Relaxed point defects in Ti3Zr3Pd16Al7 (P4/mmm)

Each is one defect in a periodic cell, named by the atoms that it adds and removes. Nearby atoms may have rearranged, and its site needn't be the most stable one. Unless it was free, the lattice is the bulk crystal's, which may come from another functional.

One interstitial C atom (Al14CPd32Ti6Zr6), relaxed in r2SCAN with the lattice free:
59
Lattice="8.647 0 0 0 8.647 0 0 0 12.1717" pbc="T T T"
Pd 4.28 2.241 1.378
Pd 2.242 4.279 1.378
Pd 6.318 4.279 1.378
Pd 4.28 6.317 1.378
Pd 8.604 2.734 1.894
Pd 8.604 5.825 1.894
Pd 2.735 8.603 1.894
Pd 5.826 8.603 1.894
Ti 8.604 8.603 2.17
Al 2.1 2.099 2.933
Al 6.461 2.099 2.933
Al 2.1 6.46 2.933
Al 6.461 6.46 2.933
Zr 4.28 4.279 3.548
Pd 4.28 1.469 4.052
Pd 1.47 4.279 4.052
Pd 7.09 4.279 4.052
Pd 4.28 7.09 4.052
Pd 8.604 1.977 4.599
Pd 8.604 6.582 4.599
Pd 1.978 8.603 4.599
Pd 6.582 8.603 4.599
Zr 2.512 2.512 6.057
Zr 6.048 2.512 6.057
Al 8.604 4.279 6.057
Zr 2.512 6.047 6.057
Zr 6.048 6.047 6.057
Al 4.28 8.603 6.057
Al 8.604 8.603 6.057
Pd 8.604 1.977 7.515
Pd 8.604 6.582 7.515
Pd 1.978 8.603 7.515
Pd 6.582 8.603 7.515
Pd 4.28 1.469 8.061
Pd 1.47 4.279 8.061
Pd 7.09 4.279 8.061
Pd 4.28 7.09 8.061
Zr 4.28 4.279 8.565
Al 2.1 2.099 9.181
Al 6.461 2.099 9.181
Al 2.1 6.46 9.181
Al 6.461 6.46 9.181
Ti 8.604 8.603 9.943
Pd 8.604 2.734 10.22
Pd 8.604 5.825 10.22
Pd 2.735 8.603 10.22
Pd 5.826 8.603 10.22
Pd 4.28 2.241 10.735
Pd 2.242 4.279 10.735
Pd 6.318 4.279 10.735
Pd 4.28 6.317 10.735
Ti 1.483 1.482 12.143
Ti 7.077 1.482 12.143
Al 4.28 4.279 12.143
Al 8.604 4.279 12.143
Ti 1.483 7.077 12.143
Ti 7.077 7.077 12.143
Al 4.28 8.603 12.143
C 8.604 8.603 12.143
